Relaxed structures: F-43m CdS(110) on Cmce Ba2PdF6(100)

3 cells of CdS(110) on 2 of Ba2PdF6(100), with [001] along [001]; the film is strained by +4.7% and −1.2% in the plane and −2.4% along its normal. The learned potential PET-MAD placed the film on the substrate, for up to three pairs of terminations. DFT then relaxed up to 6 Å on each side of the interface, with the rest of the substrate held and the rest of the film rigid, and the same atoms of each slab alone.

The strained slab of F-43m CdS(110) alone (33 Cd and 33 S atoms), relaxed in r2SCAN+rVV10:
66
Lattice="6.1398 0 0 0 12.2819 0 0 0 33.6" pbc="T T F"
S 4.582 0.913 6.582
S 4.582 5.008 6.582
S 4.581 9.101 6.582
Cd 3.392 2.961 7.241
Cd 3.391 7.055 7.24
Cd 3.391 11.149 7.24
Cd 6.059 0.909 8.604
Cd 6.059 5.003 8.604
Cd 6.059 9.097 8.604
S 1.428 2.957 8.77
S 1.428 7.051 8.77
S 1.428 11.145 8.77
S 4.514 0.895 10.707
S 4.514 4.989 10.707
S 4.514 9.083 10.707
Cd 2.997 2.941 10.798
Cd 2.997 7.035 10.798
Cd 2.997 11.129 10.798
Cd 6.024 0.879 12.755
S 1.401 2.927 12.754
Cd 6.024 4.973 12.755
S 1.401 7.021 12.754
Cd 6.024 9.067 12.755
S 1.401 11.115 12.754
S 4.471 0.88 14.777
Cd 2.955 2.926 14.778
S 4.471 4.974 14.777
Cd 2.955 7.02 14.778
S 4.471 9.068 14.777
Cd 2.955 11.114 14.778
Cd 6.024 0.879 16.801
S 1.401 2.927 16.799
Cd 6.024 4.973 16.801
S 1.401 7.021 16.799
Cd 6.024 9.067 16.801
S 1.401 11.115 16.799
S 4.471 0.88 18.822
Cd 2.955 2.926 18.823
S 4.471 4.974 18.822
Cd 2.955 7.02 18.823
S 4.471 9.068 18.822
Cd 2.955 11.114 18.823
Cd 6.024 0.879 20.846
S 1.401 2.927 20.845
Cd 6.024 4.973 20.846
S 1.401 7.021 20.845
Cd 6.024 9.067 20.846
S 1.401 11.115 20.845
Cd 2.997 2.941 22.8
Cd 2.997 7.035 22.8
Cd 2.997 11.129 22.8
S 4.514 0.895 22.894
S 4.514 4.989 22.894
S 4.514 9.083 22.894
S 1.427 2.957 24.83
S 1.427 7.051 24.83
S 1.427 11.145 24.83
Cd 6.058 0.909 24.996
Cd 6.058 5.003 24.996
Cd 6.058 9.097 24.996
Cd 3.391 2.961 26.36
Cd 3.391 7.055 26.36
Cd 3.391 11.149 26.36
S 4.581 0.913 27.018
S 4.581 5.007 27.018
S 4.581 9.101 27.018
